Relaxed point defects in Ag2HgSnTeS3 (Cm)

Each is one defect in a periodic cell, named by the atoms that it adds and removes. Nearby atoms may have rearranged, and its site needn't be the most stable one. Unless it was free, the lattice is the bulk crystal's, which may come from another functional.

One S vacancy (Ag12Hg6S17Sn6Te6, charge +2), relaxed in r2SCAN+rVV10:
47
Lattice="8.3618 -4.066 -6.0557 -8.5178 4.066 -6.0919 8.4398 8.1321 0.0181" pbc="T T T"
S 2.079 2.157 -10.921
S 6.204 6.248 -10.807
Hg 1.48 0.04 -9.68
Hg 6.133 4.073 -9.457
Sn 1.906 4.059 -9.372
Sn 6.026 8.069 -9.196
S 8.343 3.96 -8.025
S -0.045 4.17 -7.964
S 4.04 7.972 -7.834
Te 4.057 3.653 -7.687
Te -4.526 4.043 -7.568
Te 12.462 4.487 -7.613
Te 8.225 8.002 -7.524
Te 7.897 0.055 -7.446
Te -0.332 8.228 -7.401
Ag 12.724 2.075 -6.259
Ag 0.06 2.323 -6.333
Ag 4.256 6.027 -6.242
Ag -4.084 6.45 -6.202
Ag 4.364 9.777 -6.156
Ag 8.497 -2.321 -6.124
Ag 8.646 2.408 -6.065
Ag 8.359 5.551 -6.137
Ag 0.288 5.845 -6.108
Ag 0.05 10.633 -5.976
Ag 4.164 2.147 -5.32
Ag 12.617 6.023 -5.266
S -2.014 2.079 -4.876
S -2 5.984 -4.934
S 2.191 10.068 -4.811
S 10.655 1.982 -4.688
S 6.287 5.961 -4.735
S 1.873 1.982 -4.612
S 6.472 2.19 -4.61
S 2.235 6.126 -4.623
S 10.308 6.151 -4.63
S 6.46 -2.159 -4.537
Sn -2.284 4.052 -3.498
Hg 6.158 8.078 -3.313
Sn 1.996 8.154 -3.285
Sn 1.845 -0.016 -3.193
Hg 6.156 0.05 -3.147
Hg 10.258 3.972 -3.09
Sn 6.12 4.122 -3.144
Hg 1.788 4.1 -3.022
S 4.111 4.195 -1.781
S 8.311 8.136 -1.81

One S vacancy (Ag12Hg6S17Sn6Te6, charge -2), loosely relaxed in r2SCAN+rVV10:
47
Lattice="8.3618 -4.066 -6.0557 -8.5178 4.066 -6.0919 8.4398 8.1321 0.0181" pbc="T T T"
Hg 1.913 0.886 -10.866
S 6.255 6.197 -10.673
Sn 1.674 3.803 -9.547
Sn 6.197 8.141 -9.181
Hg -2.162 4.077 -9.041
Hg 5.981 4.166 -9.042
S 3.965 -0.022 -8.057
Te 0.132 0.007 -7.908
S 4.178 8.133 -7.86
S 8.294 4.03 -7.784
S -0.049 4.266 -7.739
Te -4.509 3.813 -7.597
Te 3.731 4.085 -7.543
Te -0.236 8.278 -7.484
Te 8.181 -0.056 -7.43
Te 12.432 4.06 -7.445
Ag 7.981 -2.588 -6.293
Ag 0.061 2.21 -6.281
Ag 4.329 1.657 -6.221
Ag -4.033 6.136 -6.207
Ag 4.31 -1.531 -6.091
Ag 8.436 5.996 -6.115
Ag 4.162 6.406 -6.029
Ag 12.678 1.689 -5.923
Ag 8.481 2.369 -5.916
Ag -0.025 5.975 -5.896
Ag 4.266 9.606 -5.823
Ag 0.126 10.672 -5.816
S 2.128 1.941 -4.755
S -2.017 2.183 -4.735
S 6.28 5.961 -4.717
S 10.564 6.204 -4.724
S 6.282 -2.1 -4.593
S 10.547 1.997 -4.609
S 6.262 2.087 -4.625
S -2.198 6.054 -4.56
S 2.081 6.096 -4.566
S 2.163 9.983 -4.546
Sn 1.936 0.01 -3.307
Hg 6.044 8.168 -3.305
Sn -2.33 4.048 -3.162
Sn 6.176 4.048 -3.183
Hg 10.414 4.065 -3.169
Hg 1.961 3.941 -3.138
Sn 1.912 8.082 -3.126
S 8.366 7.907 -1.979
S 4.224 4.017 -1.714

One S vacancy (Ag12Hg6S17Sn6Te6, charge +1, atomic moments summing to 0.7 μB), loosely relaxed in r2SCAN+rVV10:
47
Lattice="8.3618 -4.066 -6.0557 -8.5178 4.066 -6.0919 8.4398 8.1321 0.0181" pbc="T T T"
S 2.091 2.165 -10.949
S 6.226 6.21 -10.774
Hg 1.467 0.03 -9.744
Hg 6.121 3.946 -9.498
Sn 1.897 4.052 -9.393
Sn 6.048 8.064 -9.202
S 8.339 3.993 -8.014
S -0.044 4.164 -7.971
S 4.054 8.013 -7.856
Te 4.045 3.749 -7.678
Te 12.464 4.388 -7.606
Te 7.835 0.049 -7.5
Te -4.53 4.044 -7.536
Te 8.275 8.043 -7.55
Te -0.316 8.165 -7.41
Ag 0.077 2.378 -6.284
Ag 8.491 -2.302 -6.162
Ag 12.744 1.973 -6.224
Ag 4.292 6.123 -6.22
Ag -4.03 6.469 -6.188
Ag 8.626 2.365 -6.106
Ag 8.364 5.585 -6.122
Ag 4.436 9.783 -6.137
Ag 0.266 5.762 -6.04
Ag 0.05 10.583 -5.985
Ag 4.207 2.17 -5.367
Ag 12.651 5.992 -5.324
S -2.005 5.914 -4.879
S -1.994 2.171 -4.83
S 2.215 10.045 -4.829
S 10.643 1.979 -4.699
S 6.305 5.994 -4.698
S 1.922 1.972 -4.615
S 6.487 2.188 -4.607
S 2.256 6.138 -4.628
S 10.344 6.169 -4.638
S 6.473 -2.156 -4.546
Hg 6.169 8.219 -3.371
Sn -2.683 4.06 -3.341
Sn 1.979 8.156 -3.286
Sn 1.859 -0.008 -3.182
Hg 6.148 0.051 -3.132
Hg 10.272 3.993 -3.108
Sn 6.139 4.129 -3.138
Hg 1.713 4.116 -3.029
S 4.107 4.165 -1.82
S 8.317 8.11 -1.809

One Te vacancy (Ag12Hg6S18Sn6Te5, charge -2), loosely relaxed in r2SCAN+rVV10:
47
Lattice="8.3618 -4.066 -6.0557 -8.5178 4.066 -6.0919 8.4398 8.1321 0.0181" pbc="T T T"
S 6.13 6.218 -10.873
S 2.034 2.024 -10.681
Sn 1.81 3.985 -9.359
Hg 5.945 4.159 -9.402
Sn 6.476 8.138 -9.186
S 3.991 0.019 -8.225
S -0.179 3.905 -7.951
S 8.274 4.22 -7.959
S 4.257 8.199 -7.925
Te 8.207 -0.092 -7.583
Hg 0.876 -0.024 -7.574
Te 12.34 4.056 -7.558
Te -0.214 8.21 -7.627
Te 3.901 4.023 -7.545
Te -4.465 4.127 -7.54
Ag 4.27 -1.51 -6.294
Ag 8.471 2.379 -6.268
Ag 0.035 5.769 -6.27
Ag 4.377 1.488 -6.239
Ag 4.28 6.458 -6.166
Ag 12.594 1.624 -6.138
Ag 0.184 2.369 -6.018
Ag 8.632 5.725 -5.998
Ag -4.243 6.52 -5.991
Ag 4.162 9.845 -6.025
Ag 8.522 -2.458 -5.945
Ag 0.043 10.547 -5.946
S 6.227 -2.173 -4.847
S -2.059 2.102 -4.806
S 6.364 2.1 -4.77
S -2.054 6.019 -4.765
S 6.374 6.032 -4.786
S 2.085 6.236 -4.791
S 2.249 1.907 -4.71
S 10.472 1.908 -4.712
S 10.672 6.184 -4.655
S 2.094 10.215 -4.595
Hg 6.045 -0.144 -3.345
Sn -2.286 4.063 -3.312
Hg 1.945 4.146 -3.294
Sn 6.219 4.057 -3.325
Sn 1.898 8.219 -3.329
Sn 1.954 -0.012 -3.227
Hg 6.136 8.151 -3.214
Hg 10.599 3.963 -3.114
S 4.227 4.011 -1.955
S 8.408 8.117 -1.833

One Te vacancy (Ag12Hg6S18Sn6Te5, charge -1, atomic moments summing to 0.7 μB), relaxed in r2SCAN+rVV10:
47
Lattice="8.3618 -4.066 -6.0557 -8.5178 4.066 -6.0919 8.4398 8.1321 0.0181" pbc="T T T"
S 6.182 6.194 -10.836
S 2.031 2.023 -10.684
Sn 1.836 3.99 -9.369
Hg 5.976 4.109 -9.337
Sn 6.341 8.115 -9.246
S 3.957 0.016 -8.157
S -0.154 3.917 -7.952
S 8.306 4.212 -7.95
S 4.259 8.189 -7.911
Hg 0.661 -0.003 -7.842
Te 8.17 -0.068 -7.585
Te 12.37 4.06 -7.555
Te -0.201 8.201 -7.614
Te 3.901 4.028 -7.526
Te -4.474 4.111 -7.543
Ag 4.306 -1.536 -6.259
Ag 4.404 1.503 -6.197
Ag 8.515 2.382 -6.24
Ag 0.024 5.763 -6.244
Ag 12.633 1.638 -6.142
Ag 4.258 6.458 -6.128
Ag 8.529 -2.428 -5.976
Ag 0.164 2.363 -6.041
Ag 8.636 5.746 -6.028
Ag -4.238 6.5 -5.998
Ag 4.175 9.845 -6.014
Ag 0.073 10.545 -5.96
S 6.272 -2.181 -4.789
S -2.068 2.114 -4.798
S 6.397 2.094 -4.765
S -2.071 6.019 -4.758
S 6.386 6.03 -4.795
S 2.08 6.212 -4.769
S 2.216 1.891 -4.749
S 10.524 1.924 -4.714
S 10.657 6.214 -4.695
S 2.108 10.215 -4.587
Hg 6.078 -0.101 -3.296
Sn -2.335 4.069 -3.301
Hg 1.942 4.107 -3.273
Sn 6.227 4.058 -3.328
Sn 1.924 8.207 -3.331
Sn 1.946 -0.001 -3.226
Hg 10.555 4.004 -3.164
Hg 6.15 8.148 -3.228
S 4.245 4.01 -1.939
S 8.406 8.118 -1.832

One Ag vacancy (Ag11Hg6S18Sn6Te6, charge -1), loosely relaxed in r2SCAN+rVV10:
47
Lattice="8.3618 -4.066 -6.0557 -8.5178 4.066 -6.0919 8.4398 8.1321 0.0181" pbc="T T T"
S 1.901 2.228 -10.902
S 6.257 6.223 -10.783
Hg 1.799 0.154 -9.404
Sn 1.854 4.065 -9.333
Hg 6.065 4.111 -9.28
Sn 6.062 8.186 -9.329
S 4.049 -0.006 -7.948
S 8.326 3.997 -7.879
S -0.117 4.074 -7.935
S 4.091 8.143 -7.917
Te -4.484 4.098 -7.576
Te 3.942 4.062 -7.522
Te 12.405 4.092 -7.539
Te -0.302 8.141 -7.54
Te 8.167 8.117 -7.547
Te 8.107 -0.323 -7.398
Ag 8.508 2.138 -6.199
Ag 0.037 10.569 -6.157
Ag 4.29 1.645 -6.062
Ag 12.714 1.698 -6.078
Ag 0.05 2.375 -6.069
Ag 0.08 5.748 -6.077
Ag 8.483 5.736 -6.065
Ag 4.242 9.854 -6.064
Ag 4.334 -1.657 -6.032
Ag -4.194 6.445 -5.971
Ag 4.254 6.455 -6.049
S 6.443 -2.144 -4.777
S 2.126 1.953 -4.702
S 10.554 1.955 -4.7
S 6.364 2.114 -4.718
S -2.127 2.157 -4.715
S -2.071 5.997 -4.671
S 6.328 5.995 -4.689
S 10.561 6.208 -4.709
S 2.067 10.08 -4.715
S 2.11 6.162 -4.648
Hg 6.125 -0.09 -3.27
Sn 1.893 0.01 -3.24
Sn 6.12 4.037 -3.239
Sn -2.268 4.065 -3.18
Hg 10.34 4.073 -3.206
Sn 1.924 8.15 -3.235
Hg 6.27 8.141 -3.154
Hg 1.809 4.067 -3.101
S 0.004 0.162 -1.788
S 4.165 4.025 -1.827

One Hg vacancy (Ag12Hg5S18Sn6Te6, charge -2), loosely relaxed in r2SCAN+rVV10:
47
Lattice="8.3618 -4.066 -6.0557 -8.5178 4.066 -6.0919 8.4398 8.1321 0.0181" pbc="T T T"
S 2.045 2.103 -10.677
S 6.203 6.195 -10.738
Sn 1.824 4.042 -9.331
Hg 6.069 4.062 -9.234
Sn 6.166 8.132 -9.206
S 3.937 -0.016 -8.076
Te 0.134 0.019 -7.992
S 8.327 4.04 -7.853
S -0.125 4.102 -7.882
S 4.134 8.166 -7.885
Te 8.136 -0.096 -7.514
Te -4.508 4.084 -7.518
Te 3.912 4.052 -7.503
Te 12.364 4.061 -7.5
Te -0.295 8.218 -7.534
Ag 4.279 1.538 -6.16
Ag 0.012 2.129 -6.224
Ag 8.464 6.032 -6.221
Ag 4.263 -1.561 -6.145
Ag 12.68 1.672 -6.05
Ag 8.483 2.284 -6.066
Ag 0.049 5.836 -6.073
Ag 4.281 6.441 -6.062
Ag -4.248 6.497 -6.004
Ag 4.209 9.819 -5.965
Ag 8.534 -2.444 -5.916
Ag 0.089 10.562 -5.925
S 6.261 -2.154 -4.701
S 2.104 1.912 -4.734
S -2.076 2.146 -4.729
S 6.295 2.118 -4.712
S -2.113 5.999 -4.701
S 6.369 6.03 -4.713
S 2.116 6.16 -4.68
S 10.532 6.215 -4.704
S 10.54 1.981 -4.649
S 2.121 10.101 -4.597
Sn 6.158 4.075 -3.256
Sn 1.907 8.156 -3.258
Sn 1.918 0.003 -3.227
Hg 6.148 -0.041 -3.177
Hg 1.886 4.028 -3.219
Sn -2.371 4.064 -3.212
Hg 10.391 4.109 -3.165
Hg 6.131 8.175 -3.192
S 4.184 4.052 -1.869
S 8.399 8.124 -1.79

One Sn vacancy (Ag12Hg6S18Sn5Te6, charge -4), loosely relaxed in r2SCAN+rVV10:
47
Lattice="8.3618 -4.066 -6.0557 -8.5178 4.066 -6.0919 8.4398 8.1321 0.0181" pbc="T T T"
S 2.025 2.118 -10.78
S 6.237 6.141 -10.717
Sn 6.103 8.144 -9.358
Hg 6.075 3.705 -9.339
Sn 1.875 4.035 -9.311
Hg 2.289 -0.056 -9.042
Te 7.62 -0.034 -7.972
S 4.431 0.055 -7.954
S 4.084 8.117 -8.013
S -0.072 4.083 -7.871
S 8.355 4.005 -7.835
Te -0.183 0.09 -7.672
Te -0.257 8.023 -7.563
Te -4.505 4.04 -7.536
Te 3.975 4.113 -7.515
Te 12.434 4.068 -7.494
Ag 8.494 1.892 -6.27
Ag 8.555 -1.891 -6.219
Ag 4.21 -1.549 -6.109
Ag 4.131 1.582 -6.054
Ag 12.722 1.663 -6.052
Ag 8.39 5.87 -6.145
Ag -4.096 6.499 -6.075
Ag 4.314 9.706 -6.065
Ag 0.006 10.403 -6.074
Ag 4.266 6.521 -6.038
Ag -0.06 2.366 -5.926
Ag -0.004 5.702 -5.849
S 6.318 -2.11 -4.745
S 10.507 1.899 -4.732
S 6.312 2.118 -4.745
S -2.219 2.27 -4.749
S -2.187 5.846 -4.73
S 10.486 6.23 -4.72
S 2.089 10.043 -4.696
S 2.078 1.989 -4.617
S 6.332 6.052 -4.641
S 2.148 6.18 -4.634
Sn 6.165 4.057 -3.286
Hg 10.333 4.079 -3.284
Hg 6.194 8.498 -3.252
Sn 1.895 0.027 -3.219
Hg 6.182 0.002 -3.18
Sn 1.943 8.125 -3.206
Hg 1.77 4.092 -2.772
S 4.187 4.06 -1.888
S -0.018 0.028 -1.742

One Sn vacancy (Ag12Hg6S18Sn5Te6, charge -3, atomic moments summing to 0.7 μB), loosely relaxed in r2SCAN+rVV10:
47
Lattice="8.3618 -4.066 -6.0557 -8.5178 4.066 -6.0919 8.4398 8.1321 0.0181" pbc="T T T"
S 2.045 2.165 -10.798
S 6.263 6.152 -10.734
Hg 6.088 3.764 -9.366
Sn 1.881 4.071 -9.3
Sn 6.131 8.132 -9.34
Hg 2.307 -0.001 -9.075
S 4.494 -0.035 -8.002
S 4.103 8.096 -8.015
Te 7.662 -0.14 -7.933
S -0.07 4.088 -7.871
S 8.354 3.991 -7.819
Te -0.143 0.096 -7.66
Te -0.269 8.061 -7.566
Te -4.495 4.031 -7.508
Te 3.985 4.093 -7.516
Te 12.431 4.076 -7.494
Ag 8.45 1.861 -6.287
Ag 4.042 1.502 -6.158
Ag 8.505 -2.08 -6.12
Ag 4.201 -1.555 -6.093
Ag 8.392 5.864 -6.146
Ag 4.315 9.678 -6.066
Ag 0.036 10.462 -6.104
Ag 12.713 1.694 -6.023
Ag -4.032 6.455 -6.028
Ag 4.272 6.517 -6.032
Ag -0.052 2.376 -5.929
Ag -0.062 5.72 -5.883
S 10.468 1.914 -4.752
S 6.255 2.127 -4.762
S -2.209 2.273 -4.763
S 6.3 -2.1 -4.705
S 2.119 6.202 -4.653
S 10.48 6.252 -4.702
S 2.091 10.055 -4.696
S 2.101 2.016 -4.63
S -2.156 5.793 -4.611
S 6.333 6.05 -4.636
Sn 6.135 4.055 -3.284
Hg 10.334 4.084 -3.284
Hg 6.15 8.484 -3.287
Sn 1.924 0.062 -3.219
Hg 6.182 0.056 -3.161
Sn 1.934 8.144 -3.199
Hg 1.788 4.192 -2.858
S -0.029 0.059 -1.779
S 4.178 4.047 -1.834

One interstitial S atom (Ag12Hg6S19Sn6Te6, charge -2), loosely relaxed in r2SCAN+rVV10:
49
Lattice="8.3618 -4.066 -6.0557 -8.5178 4.066 -6.0919 8.4398 8.1321 0.0181" pbc="T T T"
S 6.282 6.256 -10.786
S 1.87 2.069 -10.655
Hg 5.836 4.093 -9.385
Sn 6.065 8.154 -9.296
Sn 1.758 4.03 -9.224
Hg 1.958 -0.041 -9.115
S 4.213 -0.096 -7.987
S 8.153 3.873 -7.964
S -0.248 4.071 -7.889
S 4.112 8.062 -7.911
Te -4.661 4.023 -7.554
Te 9.838 0.271 -7.451
Te 12.244 3.987 -7.491
Te 8.13 7.934 -7.509
Te 3.874 4.078 -7.445
Te -0.268 8.192 -7.413
S 7.399 0.203 -6.908
Ag 8.435 -2.201 -6.232
Ag 4.464 1.628 -6.199
Ag -0.126 2.178 -6.206
Ag 0.055 10.709 -6.179
Ag 4.268 -1.732 -6.084
Ag 8.543 5.495 -6.095
Ag 4.006 9.752 -6.054
Ag 12.718 1.651 -5.953
Ag -0.009 5.76 -6.023
Ag 4.418 6.481 -5.987
Ag -4.338 6.317 -5.941
Ag 8.475 2.572 -5.804
S 2.163 1.68 -5.02
S -2.325 2.028 -4.862
S 2.156 6.3 -4.863
S 6.313 -2.107 -4.658
S -2.215 6.055 -4.707
S 10.526 6.102 -4.68
S 6.281 2.213 -4.558
S 6.437 5.997 -4.641
S 1.944 10.075 -4.629
S 10.583 1.953 -4.505
Hg 0.764 3.751 -4.013
Sn 1.825 -0.001 -3.341
Sn 1.796 8.035 -3.261
Hg 5.886 8.201 -3.299
Hg 5.993 0.025 -3.189
Sn -1.989 4.009 -3.217
Sn 6.15 4.144 -3.095
Hg 10.341 4.088 -3.062
S -0.173 0.156 -1.968
S 4.237 3.988 -1.707

One interstitial S atom (Ag12Hg6S19Sn6Te6, charge -1, atomic moments summing to 0.7 μB), loosely relaxed in r2SCAN+rVV10:
49
Lattice="8.3618 -4.066 -6.0557 -8.5178 4.066 -6.0919 8.4398 8.1321 0.0181" pbc="T T T"
S 6.238 6.238 -10.816
S 1.901 2.105 -10.664
Hg 5.899 4.126 -9.347
Sn 6.056 8.136 -9.308
Hg 1.895 -0.016 -9.164
Sn 1.788 4.04 -9.197
S 4.112 -0.106 -7.961
S 8.169 3.863 -7.954
S -0.236 4.066 -7.881
S 4.128 8.087 -7.872
Te -4.643 4.024 -7.555
Te 12.235 4.007 -7.491
Te 8.11 7.946 -7.518
Te 3.903 4.07 -7.445
Te -0.277 8.18 -7.417
S 7.296 0.139 -7.029
Ag 8.45 -2.192 -6.192
Ag 4.457 1.626 -6.186
Ag -0.127 2.178 -6.197
Ag 0.031 10.7 -6.177
Ag 8.517 5.523 -6.119
Ag 4.241 -1.739 -6.05
Ag 12.674 1.623 -6.024
Ag -0.006 5.749 -6.028
Ag 4.42 6.47 -5.978
Ag 4.076 9.777 -6.008
Ag -4.301 6.325 -5.949
Ag 8.487 2.54 -5.809
S 2.151 1.648 -5.028
S 2.151 6.303 -4.866
S -2.252 2.11 -4.755
S 6.31 -2.12 -4.669
S -2.179 6.017 -4.674
S 10.502 6.098 -4.678
S 1.958 10.083 -4.653
S 6.307 2.197 -4.58
S 6.438 6.02 -4.63
S 10.58 1.937 -4.523
Hg 0.876 3.748 -4.05
Sn 1.841 -0.022 -3.315
Sn 1.798 8.053 -3.272
Hg 6.017 0.012 -3.194
Sn -2.135 4.048 -3.174
Hg 5.943 8.183 -3.227
Sn 6.149 4.138 -3.107
Hg 10.375 4.104 -3.043
S -0.144 0.182 -1.942
S 4.191 3.94 -1.763
Te 1.427 4.357 -1.478

One interstitial Te atom (Ag12Hg6S18Sn6Te7, charge -2), loosely relaxed in r2SCAN+rVV10:
49
Lattice="8.3618 -4.066 -6.0557 -8.5178 4.066 -6.0919 8.4398 8.1321 0.0181" pbc="T T T"
S 2.028 2.129 -10.857
S 6.366 6.189 -10.746
Hg 7.355 4.04 -9.612
Sn 2.034 4.048 -9.391
Hg 1.579 -0.07 -9.236
Sn 6.026 8.087 -9.244
S -0.083 3.801 -8.27
Sn 10.458 2.918 -8.243
Te 4.461 3.964 -8.175
S 3.924 0.022 -7.928
S 4.059 8.088 -7.848
Te -4.406 4.13 -7.584
Te -0.369 8.161 -7.578
Te 7.95 -0.092 -7.383
Te -0.391 0.213 -7.39
S 8.507 4.266 -7.369
Te 12.669 4.282 -7.17
Ag -0.454 5.49 -6.525
Ag 4.194 5.989 -6.371
Ag 4.04 1.974 -6.293
Ag -0.089 10.808 -6.282
Ag 4.257 9.889 -6.105
Ag 8.453 -2.525 -5.979
Ag 12.808 1.698 -6.028
Ag -4.136 6.487 -6.023
Ag 4.229 -1.339 -5.877
Ag 8.333 2.24 -5.89
Ag 0.028 2.646 -5.926
Ag 8.381 6.157 -5.743
S 1.895 5.354 -5.411
S 2.033 10.55 -4.973
Te 1.781 7.906 -4.92
S 6.093 2.223 -4.772
S 6.297 -2.185 -4.653
S 2.108 1.946 -4.688
S 10.556 1.974 -4.731
S -2.18 2.195 -4.709
S -2.071 5.973 -4.727
S 6.074 6.052 -4.731
S 10.565 6.207 -4.573
Hg 6.107 0.085 -3.367
Hg 5.856 8.136 -3.31
Sn 1.961 0.059 -3.204
Hg 10.347 4.011 -3.16
Sn -2.437 4.094 -3.2
Sn 6.022 4.108 -3.234
Hg 1.662 4.176 -3.181
S -0.136 0.18 -2.087
S 4.099 4.062 -1.806

One interstitial Te atom (Ag12Hg6S18Sn6Te7, charge -1, atomic moments summing to 0.7 μB), loosely relaxed in r2SCAN+rVV10:
49
Lattice="8.3618 -4.066 -6.0557 -8.5178 4.066 -6.0919 8.4398 8.1321 0.0181" pbc="T T T"
S 2.039 2.115 -10.846
S 6.365 6.205 -10.759
Hg 7.199 4.025 -9.594
Sn 2.02 4.029 -9.368
Sn 6.014 8.092 -9.251
Hg 1.582 -0.044 -9.246
Sn 10.418 3.072 -8.267
S -0.095 3.793 -8.247
Te 4.424 3.977 -8.104
S 3.952 0.015 -7.942
S 4.047 8.122 -7.851
Te -4.389 4.169 -7.599
Te -0.41 8.16 -7.592
Te 8.024 -0.076 -7.42
Te -0.392 0.179 -7.401
S 8.459 4.297 -7.393
Te 12.659 4.243 -7.165
Ag -0.411 5.491 -6.499
Ag 4.063 1.931 -6.28
Ag 4.175 6.068 -6.348
Ag -0.052 10.781 -6.264
Ag 4.269 9.938 -6.13
Ag 8.469 -2.51 -5.987
Ag -4.158 6.525 -6.049
Ag 4.249 -1.363 -5.928
Ag 12.774 1.667 -5.947
Ag 8.372 2.254 -5.92
Ag 0.005 2.61 -5.933
Ag 8.399 6.149 -5.71
S 1.92 5.332 -5.368
Te 1.714 7.91 -4.911
S 2.06 10.503 -4.932
S 6.127 2.215 -4.795
S -2.098 5.963 -4.755
S 6.297 -2.195 -4.693
S 2.1 1.913 -4.719
S 10.541 1.959 -4.701
S -2.18 2.172 -4.698
S 6.083 6.055 -4.727
S 10.592 6.193 -4.582
Hg 6.125 0.07 -3.386
Sn 5.989 4.098 -3.263
Hg 5.928 8.131 -3.279
Sn 1.976 0.045 -3.213
Sn -2.405 4.09 -3.213
Hg 1.713 4.114 -3.201
Hg 10.329 4.017 -3.148
S -0.108 0.17 -2.058
S 4.063 4.13 -1.821

One interstitial Ag atom (Ag13Hg6S18Sn6Te6, charge +1), loosely relaxed in r2SCAN+rVV10:
49
Lattice="8.3618 -4.066 -6.0557 -8.5178 4.066 -6.0919 8.4398 8.1321 0.0181" pbc="T T T"
S 6.278 6.261 -10.876
S 2.029 2.113 -10.817
Hg 5.984 4.206 -9.482
Hg 1.738 -0.038 -9.349
Sn 1.857 4.015 -9.318
Sn 6.015 8.134 -9.312
S 4.02 0.036 -7.981
S -0.126 4.087 -7.957
S 4.035 8.06 -7.954
S 8.315 4.07 -7.931
Te 8.068 -0.064 -7.552
Te 3.976 4.048 -7.52
Te -4.544 4.063 -7.53
Te 12.35 4.086 -7.491
Te -0.33 8.142 -7.52
Te 8.109 8.098 -7.539
Ag 6.308 2.224 -7.4
Ag 12.749 1.655 -6.157
Ag 0.04 2.375 -6.155
Ag 4.269 9.762 -6.157
Ag 4.238 -1.604 -6.108
Ag 8.51 5.72 -6.066
Ag 0.07 5.75 -6.097
Ag -4.169 6.45 -6.076
Ag 4.317 6.455 -6.05
Ag 0.122 10.55 -6.136
Ag 8.458 -2.422 -6
Ag 4.11 1.558 -5.89
Ag 8.712 2.414 -5.941
S -2.123 2.068 -4.803
S -2.102 5.977 -4.768
S 2.125 6.209 -4.752
S 2.137 10.053 -4.753
S 6.279 -2.139 -4.726
S 2.004 1.965 -4.655
S 6.357 2.106 -4.658
S 6.358 5.995 -4.706
S 10.549 6.214 -4.7
S 10.699 1.917 -4.63
Sn -2.388 3.988 -3.358
Sn 1.932 8.135 -3.267
Hg 6.098 -0.083 -3.166
Sn 1.878 -0.003 -3.222
Sn 6.107 4.078 -3.229
Hg 10.274 4.102 -3.207
Hg 1.855 4.168 -3.213
Hg 6.075 8.123 -3.216
S -0.104 0.048 -1.86
S 4.115 4.019 -1.88

One interstitial Hg atom (Ag12Hg7S18Sn6Te6, charge +2), loosely relaxed in r2SCAN+rVV10:
49
Lattice="8.3618 -4.066 -6.0557 -8.5178 4.066 -6.0919 8.4398 8.1321 0.0181" pbc="T T T"
S 1.805 2.156 -10.813
S 6.235 6.195 -10.84
Sn 1.759 4.052 -9.294
Hg 5.884 4.16 -9.292
Sn 10.183 4.399 -9.32
Sn 6.023 8.111 -9.339
Sn 5.84 0.027 -9.249
Hg 1.673 0.164 -9.207
S 8.204 4.099 -7.998
S -0.226 4.1 -7.942
S 4.108 8.154 -7.884
S 3.92 0.004 -7.821
Te 12.261 3.94 -7.553
Te -4.528 4.107 -7.619
Te 8.01 0.179 -7.517
Te 3.835 4.043 -7.489
Te 8.029 8.072 -7.461
Te -0.196 8.162 -7.438
Ag 8.356 -2.329 -6.259
Ag -0.176 2.383 -6.162
Ag 4.209 -1.789 -6.118
Ag 12.737 1.477 -6.085
Ag 8.654 2.624 -6.051
Ag -0.132 5.698 -6.052
Ag 8.434 5.667 -6.051
Ag 4.28 6.43 -6.085
Ag 4.315 9.913 -6.115
Ag 0.062 10.624 -6.051
Ag 4.418 1.715 -6.026
Ag -4.349 6.297 -5.832
S 2.061 1.515 -4.942
S 1.959 6.558 -4.863
S 6.283 -2.186 -4.777
S 10.608 1.866 -4.719
S 6.489 2.059 -4.741
S 6.285 5.926 -4.677
S 10.529 5.893 -4.736
S -2.211 6.012 -4.667
S 2.156 10.331 -4.742
S -2.163 2.137 -4.618
Hg 0.963 2.953 -3.362
Sn 1.925 -0.345 -3.298
Hg 6.076 -0.118 -3.284
Sn 6.371 3.959 -3.243
Hg 3.018 5.212 -3.237
Hg 6.058 8.073 -3.19
Hg 10.414 3.846 -3.091
S 4.32 3.777 -1.862
S 8.368 8.092 -1.94

One interstitial Sn atom (Ag12Hg6S18Sn7Te6, charge +4), loosely relaxed in r2SCAN+rVV10:
49
Lattice="8.3618 -4.066 -6.0557 -8.5178 4.066 -6.0919 8.4398 8.1321 0.0181" pbc="T T T"
S 2.166 2.108 -10.699
S 6.332 6.233 -10.745
Sn 6.141 8.188 -9.305
Sn 5.856 -0.058 -9.233
Sn 1.796 4.056 -9.245
Hg 5.907 4.167 -9.24
Hg 1.789 0.043 -9.083
S 8.29 4.024 -8.072
S 4.07 8.274 -8.02
S -0.175 3.822 -7.884
S 4.023 0.055 -7.705
Te -4.573 3.945 -7.609
Te 8.15 0.023 -7.498
Te 12.328 3.929 -7.498
Te 3.873 4.131 -7.422
Te -0.348 8.116 -7.432
Te 8.122 8.149 -7.344
Ag 4.537 6.601 -6.252
Ag 4.441 -1.865 -6.15
Ag -0.074 5.619 -6.215
Ag 8.458 5.611 -6.196
Ag 8.681 -2.466 -6.063
Ag 8.48 2.538 -6.104
Ag 4.363 9.673 -6.038
Ag 0.142 10.518 -6.037
Ag 4.191 1.798 -5.88
Ag 12.714 1.687 -5.795
Ag 0.145 2.405 -5.796
Ag -3.944 6.833 -5.744
S 2.164 6.61 -5.035
S 10.601 5.881 -4.884
S 6.493 -2.109 -4.76
S 10.465 1.867 -4.691
S 6.364 2.123 -4.693
S 6.385 5.986 -4.715
S 2.227 10.326 -4.707
S -2.116 2.116 -4.638
S -1.99 5.959 -4.554
S 2.111 1.769 -4.388
Hg 1.133 5.115 -3.504
Sn 1.811 -0.502 -3.349
Hg 6.155 0.009 -3.251
Sn 1.966 8.386 -3.305
Hg 10.2 3.908 -3.162
Sn 6.177 4.062 -3.241
Hg 6.055 8.091 -3.18
Sn 2.414 2.346 -1.895
S 8.372 8.042 -1.862
S 4.129 4.183 -1.781
